Relaxed crystal structures

Li8Te2O9 (P-1), relaxed in r2SCAN:
{"group": "P-1", "cell": {"a": 5.936, "b": 9.654, "c": 14.875, "alpha": 88.41, "beta": 80.98, "gamma": 72.49}, "sites": [["Li", "2i", -0.0591, 0.2048, 0.0725], ["Li", "2i", 0.0232, 0.6943, 0.4449], ["Li", "2i", 0.1388, 0.8637, 0.7415], ["Li", "2i", 0.0757, 0.4434, 0.135], ["Li", "2i", 0.1124, 0.639, 0.24], ["Li", "2i", 0.187, 0.8888, 0.5278], ["Li", "2i", 0.2542, 0.3834, 0.9517], ["Li", "2i", 0.2023, 0.9469, 0.3433], ["Li", "2i", 0.3254, 0.353, 0.7568], ["Li", "2i", 0.301, 0.6155, 0.038], ["Li", "2i", 0.3509, 0.112, 0.4571], ["Li", "2i", 0.3175, 0.832, 0.1718], ["Li", "2i", 0.4268, 0.3217, 0.5443], ["Li", "2i", 0.4729, 0.8134, 0.9559], ["Li", "2i", 0.4198, 0.1358, 0.2523], ["Li", "2i", 0.4813, 0.6756, 0.6263], ["Te", "2i", -0.0165, 0.3659, 0.3729], ["Te", "2i", 0.142, 0.1293, 0.8974], ["Te", "2i", 0.274, 0.1001, 0.6567], ["Te", "2i", 0.4555, 0.5873, 0.8338], ["O", "2i", 0.0756, 0.326, 0.8604], ["O", "2i", -0.0027, 0.9063, 0.2504], ["O", "2i", 0.0716, 0.0968, 0.5661], ["O", "2i", 0.1695, 0.5904, 0.9164], ["O", "2i", 0.1609, 0.3085, 0.6572], ["O", "2i", 0.0958, 0.1728, 0.3256], ["O", "2i", 0.1789, 0.8418, 0.0449], ["O", "2i", 0.2195, 0.3317, 0.4535], ["O", "2i", 0.3202, 0.579, 0.7258], ["O", "2i", 0.3417, 0.7985, 0.8384], ["O", "2i", 0.2572, 0.6735, 0.5337], ["O", "2i", 0.253, 0.1736, 1.0027], ["O", "2i", 0.244, 0.4186, 0.2393], ["O", "2i", 0.386, 0.892, 0.6493], ["O", "2i", 0.3933, 0.4056, 0.0605], ["O", "2i", 0.4815, 0.1004, 0.7465], ["O", "2i", 0.4619, 0.8935, 0.4357], ["O", "2i", 0.4429, 0.6238, 0.164]]}
